Relaxed structures from a DFT study of gaseous CrO2Cl2; name: dichlorodioxochromium

They can include metastable forms and fragments. An ion may have rearranged or come apart. Learned potentials proposed many of the starting structures.

The cation of CrO2Cl2 (2 Cl, 1 Cr and 2 O atoms, charge +1, doublet), relaxed in ωB97X-D3(BJ):
5
pbc="F F F"
Cr 0.095 -0.372 0.008
O -0.377 -1.368 -1.006
O -0.837 1.143 -0.048
Cl 0.589 -1.079 1.864
Cl 0.531 1.676 -0.818

The anion of CrO2Cl2 (2 Cl, 1 Cr and 2 O atoms, charge -1, doublet), relaxed in ωB97X-D3(BJ):
5
pbc="F F F"
Cr -0.204 -0.056 -0.099
O -0.302 -1.183 -1.184
O -1.534 0.675 0.293
Cl 0.742 -0.889 1.735
Cl 1.298 1.454 -0.745
